Relaxed point defects in VTiC2 (R-3m)

Each is one defect in a periodic cell, named by the atoms that it adds and removes. Nearby atoms may have rearranged, and its site needn't be the most stable one. Unless it was free, the lattice is the bulk crystal's, which may come from another functional.

One V vacancy (C50Ti25V24), relaxed in r2SCAN:
99
Lattice="-7.4715 -4.3137 4.8949 0 8.6273 4.8949 -7.4715 4.3137 -4.8949" pbc="T T T"
C -7.104 4.102 -4.291
Ti -8.963 3.39 -2.365
Ti -7.418 6.067 -2.365
Ti -5.92 3.418 -2.336
C -11.975 1.696 -1.176
C -8.958 1.748 -1.196
C -5.973 1.718 -1.154
C -2.971 1.715 -1.161
C -10.458 4.313 -1.18
C -7.469 4.312 -1.171
C -4.475 4.314 -1.154
C -8.964 6.9 -1.18
C -5.993 6.884 -1.196
C -7.457 9.523 -1.176
V -6.003 -0.004 0.017
V -10.483 2.613 0.004
V -7.462 2.586 0.032
V -4.433 2.559 0.047
V -8.974 5.181 -0.006
V -5.97 5.169 0.032
V -2.998 5.201 0.017
V -7.504 7.772 0.004
V -11.815 0.048 0.059
V -5.949 10.208 0.059
C -13.566 0.742 1.11
C -7.426 11.377 1.11
C -10.475 0.848 1.169
C -7.474 0.849 1.191
C -4.465 0.859 1.189
C -11.965 3.43 1.181
C -8.97 3.449 1.184
C -2.977 3.438 1.189
C -5.978 3.452 1.192
C -10.467 6.043 1.188
C -7.472 6.043 1.184
C -4.472 6.048 1.191
C -8.953 8.647 1.181
C -5.972 8.648 1.169
Ti -10.464 -0.869 2.447
Ti -7.475 -0.866 2.429
Ti -8.97 1.718 2.447
Ti -13.45 4.333 2.445
Ti -10.459 4.295 2.444
Ti -7.471 4.314 2.447
Ti -11.894 6.867 2.355
Ti -8.949 6.91 2.444
Ti -5.973 6.909 2.447
Ti -2.988 6.907 2.429
Ti -10.478 9.481 2.445
Ti -4.479 9.497 2.447
Ti -4.465 -0.854 2.45
Ti -11.955 1.721 2.466
Ti -5.994 1.717 2.451
Ti -3.049 1.761 2.54
Ti -4.484 4.332 2.451
Ti -1.493 4.294 2.45
Ti -7.468 9.493 2.466
C -8.971 -0.02 3.726
C -5.99 -0.02 3.714
C -10.471 2.579 3.704
C -7.471 2.584 3.711
C -4.476 2.584 3.707
C -11.966 5.19 3.706
C -8.965 5.176 3.703
C -5.973 5.178 3.711
C -2.978 5.198 3.714
C -10.478 7.768 3.706
C -7.469 7.778 3.704
C -4.468 7.779 3.726
C -7.517 -2.75 3.785
C -1.377 7.885 3.785
V -8.994 -1.581 4.836
V -10.51 6.068 4.848
V -3.128 8.579 4.836
V -5.965 -1.705 4.895
V -4.507 0.82 4.895
V -7.439 0.856 4.891
V -11.945 3.427 4.878
V -5.969 3.446 4.901
V -8.973 3.458 4.863
V -2.964 3.493 4.895
V -7.481 6.042 4.863
V -4.46 6.014 4.891
V -1.506 6.018 4.895
V -8.94 8.632 4.878
C -10.468 4.313 6.049
C -8.97 6.909 6.049
C -7.486 -0.895 6.071
C -8.95 1.743 6.091
C -5.979 1.727 6.075
C -7.474 4.315 6.066
C -4.485 4.314 6.075
C -11.972 6.912 6.056
C -5.985 6.879 6.091
C -2.968 6.931 6.071
Ti -9.023 5.21 7.231
Ti -7.525 2.56 7.26
Ti -5.98 5.237 7.26
C -7.839 4.526 9.186
